Relaxed structures: Fm-3m ZrC(100) on Pm-3m LuMg(100)

5 cells of ZrC(100) on 4 of LuMg(100), with [031] along [010]; the film is strained by −0.3% and −0.3% in the plane and +0.3% along its normal. The learned potential PET-MAD placed the film on the substrate, for up to three pairs of terminations. DFT then relaxed up to 6 Å on each side of the interface, with the rest of the substrate held and the rest of the film rigid, and the same atoms of each slab alone.

The interface (25 C, 16 Lu, 16 Mg and 25 Zr atoms), relaxed in r2SCAN+rVV10:
82
Lattice="7.4193 0 0 0 7.4193 0 0 0 38.4" pbc="T T F"
Mg 1.855 1.851 6.764
Mg 5.565 1.851 6.764
Mg 1.855 5.561 6.764
Mg 5.565 5.561 6.764
Lu 0.001 3.709 8.664
Lu 3.711 3.709 8.664
Lu 0.001 7.418 8.664
Lu 3.711 7.418 8.664
Mg 1.857 1.853 10.513
Mg 5.566 1.853 10.513
Mg 1.857 5.562 10.513
Mg 5.566 5.562 10.513
Lu 0 0 12.329
Lu 3.71 0 12.329
Lu 0 3.71 12.329
Lu 3.71 3.71 12.329
Mg 1.855 1.855 14.184
Mg 5.564 1.855 14.184
Mg 1.855 5.564 14.184
Mg 5.564 5.564 14.184
Lu 0.006 0.026 16.013
Lu 3.703 3.683 16.014
Lu 7.393 3.716 16.013
Lu 3.736 7.413 16.013
Mg 1.855 1.854 17.7
Mg 5.566 5.564 17.7
Mg 1.855 5.565 17.879
Mg 5.565 1.855 17.964
Lu 3.121 0.315 19.905
Lu 0.59 3.395 19.904
Lu 4.025 4.299 19.905
Lu 7.105 6.83 19.905
C 2.632 0.362 22.191
C 5.565 1.855 22.215
C 1.08 3.348 22.19
C 4.072 4.789 22.19
C 7.058 6.341 22.191
Zr 1.856 5.564 22.325
Zr 0.38 1.146 22.412
Zr 3.331 2.564 22.413
Zr 6.274 4.09 22.412
Zr 4.856 7.04 22.413
C 0.376 1.117 24.612
C 3.335 2.593 24.612
C 6.303 4.085 24.612
C 1.856 5.565 24.595
C 4.827 7.044 24.612
Zr 2.6 0.358 24.681
Zr 5.565 1.855 24.708
Zr 1.111 3.352 24.681
Zr 4.068 4.82 24.681
Zr 7.063 6.309 24.681
C 2.598 0.371 27.003
Zr 0.372 1.113 27.003
C 5.565 1.855 27.003
Zr 3.34 2.597 27.003
C 1.114 3.339 27.003
Zr 6.307 4.081 27.003
C 4.082 4.823 27.003
Zr 1.856 5.564 27.003
C 7.049 6.306 27.003
Zr 4.823 7.048 27.003
Zr 2.596 0.372 29.325
Zr 5.564 1.856 29.325
Zr 1.112 3.34 29.325
Zr 4.08 4.823 29.325
Zr 7.048 6.307 29.325
C 0.37 1.111 29.362
C 3.338 2.595 29.362
C 6.305 4.079 29.362
C 1.854 5.563 29.362
C 4.821 7.047 29.362
Zr 0.369 1.112 31.62
Zr 3.337 2.596 31.62
Zr 6.305 4.08 31.62
Zr 1.853 5.564 31.62
Zr 4.821 7.048 31.62
C 2.597 0.368 31.697
C 5.565 1.852 31.697
C 1.114 3.336 31.697
C 4.081 4.82 31.697
C 7.049 6.303 31.697

The strained slab of Fm-3m ZrC(100) alone (25 C and 25 Zr atoms), relaxed in r2SCAN+rVV10:
50
Lattice="7.4193 0 0 0 7.4193 0 0 0 22.4" pbc="T T F"
C 2.601 0.369 6.539
C 5.569 1.853 6.539
C 1.117 3.337 6.539
C 4.085 4.821 6.539
C 7.052 6.304 6.539
Zr 0.375 1.111 6.57
Zr 3.343 2.595 6.57
Zr 6.311 4.079 6.57
Zr 1.859 5.563 6.57
Zr 4.827 7.046 6.57
C 0.375 1.111 8.832
C 3.343 2.595 8.832
C 6.311 4.079 8.832
C 1.859 5.563 8.832
C 4.827 7.046 8.832
Zr 2.601 0.369 8.855
Zr 5.569 1.853 8.855
Zr 1.117 3.337 8.855
Zr 4.085 4.821 8.855
Zr 7.053 6.305 8.855
C 2.601 0.369 11.201
Zr 0.375 1.111 11.201
C 5.569 1.853 11.201
Zr 3.343 2.595 11.201
C 1.117 3.337 11.201
Zr 6.311 4.079 11.201
C 4.085 4.821 11.201
Zr 1.859 5.563 11.201
C 7.052 6.305 11.201
Zr 4.827 7.047 11.201
Zr 2.599 0.37 13.523
Zr 5.567 1.854 13.523
Zr 1.115 3.338 13.523
Zr 4.083 4.822 13.523
Zr 7.051 6.305 13.523
C 0.373 1.109 13.561
C 3.341 2.593 13.561
C 6.309 4.077 13.561
C 1.857 5.561 13.561
C 4.825 7.045 13.561
Zr 0.372 1.11 15.818
Zr 3.34 2.594 15.818
Zr 6.308 4.078 15.818
Zr 1.856 5.562 15.818
Zr 4.824 7.046 15.818
C 2.601 0.366 15.895
C 5.568 1.85 15.895
C 1.117 3.334 15.895
C 4.085 4.818 15.895
C 7.052 6.302 15.895

The interface (25 C, 16 Lu, 16 Mg and 25 Zr atoms), relaxed in r2SCAN+rVV10:
82
Lattice="7.4193 0 0 0 7.4193 0 0 0 38.4" pbc="T T F"
Lu 0.003 0.003 6.874
Lu 3.713 0.003 6.874
Lu 0.003 3.712 6.874
Lu 3.713 3.712 6.874
Mg 1.857 1.858 8.697
Mg 5.567 1.858 8.697
Mg 1.857 5.568 8.697
Mg 5.567 5.568 8.697
Lu 3.707 0.002 10.524
Lu 7.417 0.002 10.524
Lu 3.707 3.712 10.524
Lu 7.417 3.712 10.524
Mg 1.855 1.855 12.349
Mg 5.564 1.855 12.349
Mg 1.855 5.564 12.349
Mg 5.564 5.564 12.349
Lu 0 0 14.204
Lu 3.71 0 14.204
Lu 0 3.71 14.204
Lu 3.71 3.71 14.204
Mg 5.686 5.467 16.048
Mg 1.729 1.968 16.082
Mg 5.678 1.97 16.07
Mg 1.75 5.44 16.061
Lu 3.737 3.733 17.711
Lu 0 7.391 17.724
Lu 3.703 7.417 17.745
Lu 7.391 3.692 19.589
Mg 1.628 0.821 20.147
Mg 4.513 2.056 20.144
Mg 2.843 5.35 20.138
Mg 5.742 6.567 20.14
C 7.391 3.694 22.013
C 1.465 0.727 22.318
C 4.422 2.204 22.317
C 2.941 5.188 22.314
C 5.9 6.665 22.315
Zr 6.665 1.459 22.359
Zr 2.208 2.969 22.363
Zr 5.155 4.423 22.36
Zr 0.7 5.932 22.358
Zr 3.683 7.406 22.416
C 6.655 1.48 24.594
C 2.187 2.959 24.595
C 5.177 4.432 24.595
C 0.709 5.91 24.593
C 3.683 7.405 24.631
Zr 1.455 0.735 24.671
Zr 4.433 2.213 24.671
Zr 7.392 3.695 24.685
Zr 2.932 5.178 24.671
Zr 5.91 6.655 24.67
C 1.457 0.727 26.999
Zr 6.65 1.469 26.999
C 4.424 2.211 26.999
Zr 2.199 2.953 26.999
C 7.392 3.695 26.999
Zr 5.166 4.437 26.999
C 2.94 5.179 26.999
Zr 0.715 5.921 26.999
C 5.908 6.663 26.999
Zr 3.682 7.405 26.999
Zr 1.455 0.728 29.321
Zr 4.423 2.212 29.321
Zr 7.39 3.696 29.321
Zr 2.939 5.18 29.321
Zr 5.906 6.664 29.321
C 6.648 1.468 29.359
C 2.196 2.952 29.359
C 5.164 4.435 29.359
C 0.713 5.919 29.359
C 3.68 7.403 29.359
Zr 6.647 1.469 31.616
Zr 2.196 2.952 31.616
Zr 5.163 4.436 31.616
Zr 0.712 5.92 31.616
Zr 3.68 7.404 31.616
C 1.456 0.724 31.693
C 4.424 2.208 31.693
C 7.392 3.692 31.693
C 2.94 5.176 31.693
C 5.908 6.66 31.693
